Relaxed structures: amorphous SiO2/HfO2 with an oxide layer of 75% Ac and 25% Be

Each slab has the added oxide between SiO2 below and HfO2 above. Learned potentials melted, quenched and relaxed it. DFT then relaxed only its middle, for up to 12 steps.

A slab (Ac6Be2Hf24O107Si24), relaxed in r2SCAN:
163
Lattice="10.5 0 0 0 10.5 0 0 0 29" pbc="T T F"
O 7.371 4.934 5.233
O 4.651 5.591 5.205
O 2.756 3.813 5.441
O 6.246 7.569 5.42
O 1.428 1.684 5.48
O 9.384 2.866 5.475
O 9.777 0.232 5.744
Si 6.162 5.963 5.722
O 4.251 1.66 5.907
Si 10.389 1.69 6.048
Si 3.29 5.213 6.024
O 2.093 6.323 6.036
O 6.211 10.37 6.046
Si 2.782 2.344 6.129
O 6.855 2.518 6.085
Si 8.045 3.649 6.061
O 8.3 8.687 6.193
O 0.492 8.458 6.383
Si 6.706 8.83 6.366
Si 5.757 1.38 6.52
Si 9.676 9.382 6.628
Si 1.117 7.121 7.074
O 6.214 5.723 7.327
O 8.59 4.231 7.501
O 3.717 4.89 7.554
O 10.267 6.33 7.56
O 10.495 1.789 7.68
O 2.528 2.356 7.748
O 6.161 8.542 7.862
O 5.701 1.542 8.133
O 9.468 9.701 8.199
Si 9.78 4.975 8.326
O 2.06 7.514 8.346
O 0.676 4.146 8.365
Si 5.046 5.304 8.359
Si 1.121 2.605 8.522
O 5.5 4.051 9.243
O 4.793 6.629 9.261
Si 5.628 8.049 9.292
Si 5.538 2.431 9.444
Si 9.882 9.695 9.774
O 9.326 5.12 9.88
Si 1.666 7.875 9.888
O 0.952 9.326 9.852
O 4.767 9.22 9.977
O 1.241 2.141 10.05
O 4.178 2.026 10.205
O 6.797 2.113 10.381
O 0.763 6.679 10.412
O 6.769 7.62 10.361
O 9.118 8.48 10.52
O 9.541 0.495 10.674
O 2.839 7.949 10.976
Si 10.417 5.5 11.054
Si 7.726 8.564 11.325
O 0.924 4.301 11.432
Si 3.931 9.067 11.389
Si 1.212 2.727 11.575
O 3.259 0.002 11.701
Si 3.849 1.498 11.695
O 7.139 9.962 11.691
Si 6.649 2.322 11.982
Si 9.364 0.883 12.265
O 2.674 2.467 12.259
O 0.06 2.015 12.45
O 6.333 3.798 12.37
O 9.684 5.931 12.393
Ac 5.728 5.965 12.38
O 5.283 1.469 12.504
O 8.04 1.814 12.627
O 4.749 8.506 12.641
O 7.779 7.662 12.699
Si 8.821 6.65 13.543
O 9.394 10.313 13.45
O 4.092 6.215 13.896
Be 4.109 7.808 14.083
Ac 6.554 10.147 14.135
O 7.748 5.604 14.156
O 9.536 7.481 14.685
O 0.685 4.458 14.826
O 2.806 8.436 14.754
Ac 9.347 3.239 15.089
O 6.862 1.856 15.235
O 5.323 8.225 15.181
O 0.678 1.377 15.369
Ac 2.513 5.51 15.623
O 4.226 0.565 15.733
Ac 10.287 9.616 15.7
O 3.57 3.183 15.813
Hf 2.433 1.554 16.159
O 7.841 9.447 16.249
Hf 5.431 2.482 16.343
Ac 7.356 6.876 16.345
Hf 3.792 9.018 16.366
O 8.958 4.71 16.95
O 6.045 4.22 17.072
O 2.147 10.167 17.119
O 2.798 7.451 17.286
O 8.998 0.946 17.598
O 5.437 9.269 17.767
O 9.305 7.113 17.891
Hf 7.176 10.424 17.997
O 5.764 1.515 18.067
O 2.205 2.007 18.103
O 5.772 6.532 18.128
O 2.192 5.08 18.381
Hf 9.293 5.073 18.81
Hf 6.022 4.677 18.995
Hf 2.169 10.429 19.148
O 7.859 3.574 19.166
Hf 2.25 7.052 19.156
O 0.808 8.795 19.154
O 7.508 8.79 19.229
Be 4.866 1.919 19.33
Hf 9.217 1.969 19.305
O 0.117 3.563 19.302
O 4.389 3.44 19.354
Hf 2.23 3.463 19.424
Hf 5.393 7.998 19.38
O 3.468 8.78 19.439
Hf 9.461 8.107 19.518
O 7.649 0.822 19.843
O 7.613 5.987 19.828
O 0.282 6.327 19.843
O 0.461 0.856 19.856
O 3.853 0.882 19.86
O 4.066 6.287 19.893
O 2.223 2.2 21.463
O 5.718 2.199 21.457
O 9.227 2.202 21.455
O 2.224 7.449 21.459
O 5.721 7.449 21.459
O 9.224 7.452 21.456
O 5.719 4.928 21.648
O 9.22 4.93 21.649
O 2.222 4.927 21.653
O 2.224 10.175 21.651
O 5.72 10.178 21.655
O 9.223 10.181 21.651
Hf 0.475 0.798 21.944
Hf 3.971 0.796 21.948
Hf 7.471 0.795 21.942
Hf 0.471 6.046 21.942
Hf 3.97 6.047 21.944
Hf 7.47 6.047 21.942
Hf 2.221 3.462 23.044
Hf 5.719 3.461 23.038
Hf 9.221 3.46 23.037
Hf 2.222 8.711 23.042
Hf 5.721 8.71 23.043
Hf 9.223 8.713 23.039
O 0.471 2.172 23.414
O 3.972 2.173 23.417
O 7.472 2.171 23.408
O 0.472 7.423 23.411
O 3.971 7.422 23.414
O 7.473 7.422 23.411
O 0.469 4.613 23.468
O 3.971 4.614 23.47
O 7.468 4.611 23.464
O 0.472 9.865 23.468
O 3.97 9.863 23.475
O 7.472 9.863 23.468

A slab (Ac6Be2Hf24O107Si24), relaxed in r2SCAN:
163
Lattice="10.5 0 0 0 10.5 0 0 0 29" pbc="T T F"
O 0.847 8.879 5.017
O 0.932 1.259 5.232
O 0.265 6.257 5.343
O 2.784 7.264 5.359
Si 1.23 7.497 5.787
O 1.045 3.868 5.937
Si 0.783 10.255 5.868
O 8.918 4.305 6.006
O 5.348 8.243 5.969
O 4.71 5.647 6.097
Si 4.135 7.156 6.216
Si 10.377 4.962 6.25
Si 1.398 2.364 6.361
O 9.794 10.191 6.464
O 8.168 1.87 6.587
O 2.973 2.084 6.663
O 4.761 0.127 6.753
O 6.418 3.913 6.784
O 2.071 10.156 6.886
Si 7.937 3.423 6.961
Si 5.804 9.42 7.037
O 7.31 9.97 6.969
Si 8.584 0.428 7.211
Si 3.33 0.616 7.292
Si 5.347 4.935 7.412
O 1.03 7.616 7.416
O 0.608 2.029 7.742
O 10.328 5.417 7.813
O 3.703 7.353 7.775
O 4.253 4.157 8.322
O 5.888 6.121 8.434
O 8.192 3.64 8.534
O 5.713 8.797 8.541
Si 0.256 6.779 8.581
O 9.165 0.664 8.733
Si 4.938 7.411 8.831
O 3.46 0.611 8.9
O 1.861 3.685 9.188
Si 0.849 2.445 9.313
O 9.56 7.577 9.344
Si 8.607 2.211 9.434
Si 3.365 4.02 9.678
O 1.336 6.537 9.73
O 9.985 2.777 10.083
O 1.518 1.349 10.329
O 7.443 6.74 10.316
Si 3.116 1.15 10.353
O 7.459 1.885 10.466
O 3.849 2.63 10.457
O 4.873 7.244 10.461
O 3.261 5.125 10.824
Si 8.905 7.197 10.782
Be 2.119 6.171 10.918
O 5.895 4.625 10.98
Si 6.126 6.168 10.977
O 3.745 0.299 11.532
O 9.621 6.112 11.729
O 8.647 8.497 11.785
Ac 5.88 2.488 12.001
O 2.062 6.622 12.442
O 6.224 6.752 12.547
Ac 4.415 8.815 12.596
Be 3.047 5.666 13.12
O 0.32 9.042 13.092
O 6.117 10.408 13.17
Si 9.196 8.777 13.256
O 2.457 4.356 13.737
Ac 0.172 5.609 13.678
O 6.048 4.348 13.881
Si 5.761 5.908 13.861
O 8.685 10.175 13.873
O 7.435 2.042 14.015
O 4.189 6.342 13.982
Si 7.286 0.453 14.116
O 2.69 9.608 14.228
Si 1.099 9.877 14.21
O 8.999 7.617 14.427
O 0.868 0.946 14.53
O 3.889 1.632 15.055
O 6.451 6.626 15.154
Hf 2.904 3.338 15.326
O 4.788 9.044 15.629
O 6.947 0.177 15.709
O 0.642 9.257 15.671
O 1.482 6.62 15.889
Hf 3.333 0.052 15.98
Ac 6.92 3.382 16.043
O 9.033 5.226 15.973
O 1.127 3.258 16.234
Hf 8.128 6.896 16.227
O 4.27 4.285 16.284
Hf 0.162 1.261 16.436
Si 5.943 9.758 16.532
Si 0.932 7.949 16.603
O 8.894 2.101 16.686
Ac 4.187 6.668 16.73
O 2.031 0.829 17.28
O 9.992 7.61 17.334
O 6.826 8.62 17.31
O 4.926 0.253 17.383
O 6.819 5.692 17.55
O 2.084 8.504 17.635
O 9.788 10.358 17.688
Ac 0.235 4.707 18.032
O 6.802 1.826 18.256
O 0.11 2.142 18.487
O 2.941 5.601 18.621
Hf 8.697 1.361 18.661
O 3.501 2.593 18.726
O 4.492 8.263 18.737
O 8.608 3.882 19.032
Hf 5.116 1.47 19.216
Hf 9.855 8.742 19.222
Hf 1.813 1.483 19.297
O 8.322 7.2 19.326
Hf 7.332 5.32 19.414
Hf 6.554 8.542 19.375
O 3.291 0.1 19.634
Hf 2.771 8.698 19.594
O 8.244 9.949 19.551
O 5.596 3.612 19.907
Hf 3.465 4.31 19.855
O 0.87 7.376 19.871
O 0.777 10.203 19.928
O 1.583 3.468 20.032
O 5.842 10.314 20.024
O 5.923 6.729 20.052
O 4.494 1.656 21.564
O 9.741 1.654 21.56
O 4.489 5.148 21.566
O 9.738 5.148 21.568
O 4.492 8.647 21.567
O 9.74 8.645 21.566
O 7.018 1.649 21.756
O 1.766 1.65 21.761
O 1.764 5.149 21.769
O 7.015 5.148 21.763
O 1.766 8.647 21.764
O 7.016 8.648 21.761
Hf 5.9 3.398 22.049
Hf 0.654 10.399 22.047
Hf 5.904 10.399 22.05
Hf 0.651 3.399 22.053
Hf 0.651 6.899 22.056
Hf 5.901 6.896 22.05
Hf 3.238 1.65 23.148
Hf 8.488 1.65 23.145
Hf 8.486 8.647 23.149
Hf 3.237 5.147 23.153
Hf 8.486 5.147 23.151
Hf 3.237 8.647 23.151
O 4.529 3.398 23.522
O 9.78 3.398 23.525
O 4.529 6.898 23.521
O 9.778 6.899 23.526
O 4.531 10.401 23.52
O 9.78 10.401 23.515
O 2.089 3.397 23.58
O 7.339 3.397 23.574
O 2.088 6.901 23.584
O 7.338 6.899 23.577
O 2.091 10.4 23.574
O 7.341 10.401 23.574
